Relaxed crystal structures

Cd2Re2O7 (Fd-3m), relaxed in r2SCAN:
{"group": "Fd-3m", "origin": 2, "cell": {"a": 10.232}, "sites": [["Cd", "16c", 0, 0, 0], ["Re", "16d", 0.5, 0.5, 0.5], ["O", "8a", 0.125, 0.125, 0.125], ["O", "48f", 0.4319, 0.125, 0.125]]}

Bi2Ti2O7 (I-42d), relaxed in r2SCAN:
{"group": "I-42d", "cell": {"a": 7.377, "c": 10.381}, "sites": [["Bi", "8d", 0.0531, 0.25, 0.125], ["Ti", "8d", 0.5077, 0.25, 0.125], ["O", "4a", 0, 0, 0], ["O", "8c", 0, 0, 0.306], ["O", "16e", 0.2993, 0.3149, 0.0067]]}

Tl2Nb2O7 (Ima2), relaxed in r2SCAN:
{"group": "Ima2", "cell": {"a": 7.458, "b": 10.843, "c": 7.57}, "sites": [["Tl", "4a", 0, 0, 0], ["Tl", "4b", 0.25, 0.2557, 0.2184], ["Nb", "4a", 0, 0, 0.4714], ["Nb", "4b", 0.25, 0.7472, 0.721], ["O", "4b", 0.25, 0.0569, 0.4514], ["O", "4b", 0.25, 0.0812, 0.9621], ["O", "4b", 0.25, 0.6907, 0.4504], ["O", "8c", 0.0644, 0.6223, 0.7573], ["O", "8c", 0.0666, 0.6253, 0.135]]}

Tl2Nb2O7 (I212121), relaxed in SCAN:
{"group": "I2_12_12_1", "cell": {"a": 7.444, "b": 7.455, "c": 10.918}, "sites": [["Tl", "4a", 0.0305, 0, 0.25], ["Tl", "4b", 0.25, 0.7404, 0], ["Nb", "4a", 0.5226, 0, 0.25], ["Nb", "4b", 0.25, 0.2316, 0], ["O", "4c", 0, 0.25, 0.3303], ["O", "4c", 0, 0.25, 0.6937], ["O", "4c", 0, 0.25, 0.0562], ["O", "8d", 0.8127, 0.0658, 0.8741], ["O", "8d", 0.1979, 0.063, 0.8714]]}

Tl2Nb2O7 (Ima2), relaxed in SCAN:
{"group": "Ima2", "cell": {"a": 7.397, "b": 11.015, "c": 7.489}, "sites": [["Tl", "4a", 0, 0, 0], ["Tl", "4b", 0.25, 0.2311, 0.2803], ["Nb", "4a", 0, 0, 0.5192], ["Nb", "4b", 0.25, 0.7363, 0.7461], ["O", "4b", 0.25, 0.0529, 0.4703], ["O", "4b", 0.25, 0.1719, 0.0178], ["O", "4b", 0.25, 0.6938, 0.4991], ["O", "8c", 0.0541, 0.6338, 0.8098], ["O", "8c", 0.0603, 0.6221, 0.1812]]}

Tl2Nb2O7 (Imma), relaxed in SCAN:
{"group": "Imma", "cell": {"a": 7.423, "b": 7.468, "c": 10.821}, "sites": [["Tl", "4a", 0, 0, 0], ["Tl", "4c", 0.25, 0.25, 0.25], ["Nb", "4b", 0, 0, 0.5], ["Nb", "4d", 0.25, 0.25, 0.75], ["O", "4e", 0, 0.25, 0.081], ["O", "4e", 0, 0.25, 0.443], ["O", "4e", 0, 0.25, 0.8079], ["O", "16j", 0.1925, 0.065, 0.6221]]}
